Relaxed point defects in Hf2Al3C4 (P63/mmc)

Each is one defect in a periodic cell, named by the atoms that it adds and removes. Nearby atoms may have rearranged, and its site needn't be the most stable one. Unless it was free, the lattice is the bulk crystal's, which may come from another functional.

One interstitial Ne atom (Al42C56Hf28Ne), relaxed in r2SCAN with the lattice free:
127
Lattice="6.6601 5.7678 0 1.665 -8.6517 0 0 0 -22.1238" pbc="T T T"
Hf 1.662 -4.814 -20.855
Hf 4.997 -4.804 -20.877
Hf 3.329 -1.92 -20.877
Hf 6.661 -1.917 -20.877
Hf 1.666 0.965 -20.873
Hf 4.988 0.974 -20.855
Hf 6.673 3.851 -20.855
C 1.656 -6.722 -19.406
C 1.668 -0.968 -19.406
C 3.339 1.933 -19.406
C 6.634 -3.854 -19.346
C 3.333 -3.812 -19.346
C 5.02 -0.975 -19.346
C 6.661 1.926 -19.216
Al 3.332 -5.673 -18.616
Al 4.996 -2.88 -18.607
Al 8.246 -2.925 -18.616
Al 1.703 -2.82 -18.607
Al 6.694 -0.058 -18.607
Al 3.41 -0.043 -18.616
Al 4.926 2.889 -18.607
Ne 1.666 0.965 -17.856
Al 6.661 1.926 -16.818
C 1.656 -2.885 -16.575
C 4.996 -2.88 -16.573
C 6.662 0.014 -16.575
C 5.005 2.882 -16.575
C 3.336 -5.727 -16.543
Al 6.645 -3.857 -16.515
Al 3.326 -3.82 -16.515
C 8.291 -2.895 -16.543
Al 5.017 -0.964 -16.515
C 3.36 -0.019 -16.543
Al 1.646 -6.708 -16.318
Al 1.661 -0.983 -16.318
Al 3.355 1.935 -16.318
Al 1.626 -2.943 -14.55
Al 6.627 0.069 -14.55
Al 5.07 2.884 -14.55
Al 3.335 -5.713 -14.529
Al 4.996 -2.88 -14.543
Al 8.279 -2.902 -14.529
Al 3.373 -0.026 -14.529
C 1.653 -6.711 -13.938
C 1.659 -0.976 -13.938
C 3.35 1.93 -13.938
C 6.644 -3.855 -13.846
C 3.328 -3.82 -13.846
C 5.016 -0.966 -13.846
C 6.661 1.926 -13.771
Hf 1.659 -4.796 -12.3
Hf 5.008 -4.8 -12.321
Hf 3.327 -1.931 -12.321
Hf 6.653 -1.91 -12.321
Hf 1.666 0.965 -12.335
Hf 5.005 0.967 -12.3
Hf 6.658 3.84 -12.3
C 1.669 -8.643 -11.061
C 3.334 -5.77 -11.061
C 4.996 -2.88 -11.055
C 3.325 0.003 -11.061
C 1.664 -2.883 -11.037
C 6.66 0.006 -11.037
C 4.999 2.887 -11.037
Hf 1.672 -6.729 -9.785
Hf 3.341 -3.845 -9.775
Hf 6.659 -3.831 -9.775
Hf 1.666 -0.951 -9.785
Hf 4.988 -0.965 -9.775
Hf 3.325 1.923 -9.785
Hf 6.661 1.926 -9.751
C 4.991 -4.794 -8.271
C 3.341 -1.92 -8.271
C 6.655 -1.927 -8.271
C 1.666 0.965 -8.267
C 1.673 -4.808 -8.19
C 4.987 0.961 -8.19
C 6.662 3.858 -8.19
Al 1.701 -2.861 -7.556
Al 6.66 -0.036 -7.556
Al 4.962 2.908 -7.556
Al 1.663 -8.611 -7.546
Al 3.364 -5.78 -7.546
Al 4.996 -2.88 -7.531
Al 3.301 -0.018 -7.546
Al 1.666 -4.803 -5.671
Al 4.996 0.965 -5.671
Al 6.661 3.849 -5.671
C 1.666 -8.649 -5.535
C 3.33 -5.764 -5.535
C 1.665 -2.881 -5.543
C 4.996 -2.88 -5.527
C 3.332 0.004 -5.535
C 6.661 0.004 -5.543
Al 1.666 0.965 -5.469
C 4.997 2.887 -5.543
Al 4.997 -4.804 -5.449
Al 3.33 -1.919 -5.449
Al 6.661 -1.918 -5.449
Al 3.298 -5.75 -3.528
Al 1.633 -2.898 -3.538
Al 4.996 -2.88 -3.512
Al 3.36 0.025 -3.528
Al 6.662 0.041 -3.538
Al 5.027 2.868 -3.538
Al 6.665 5.735 -3.528
C 4.999 -4.812 -2.864
C 3.321 -1.917 -2.864
C 6.668 -1.912 -2.864
C 1.666 0.965 -2.855
C 1.658 -4.798 -2.788
C 5.004 0.969 -2.788
C 6.661 3.839 -2.788
Hf 1.663 -6.726 -1.308
Hf 6.664 -3.851 -1.301
Hf 3.321 -3.839 -1.301
Hf 1.668 -0.96 -1.308
Hf 5.003 -0.95 -1.301
Hf 3.332 1.929 -1.308
Hf 6.661 1.926 -1.281
C 3.325 -5.761 -0.029
C 1.666 -2.882 -0.017
C 4.996 -2.88 -0.033
C 0.001 -0.003 -0.029
C 3.336 0.007 -0.029
C 6.659 0.004 -0.017
C 4.998 2.889 -0.017
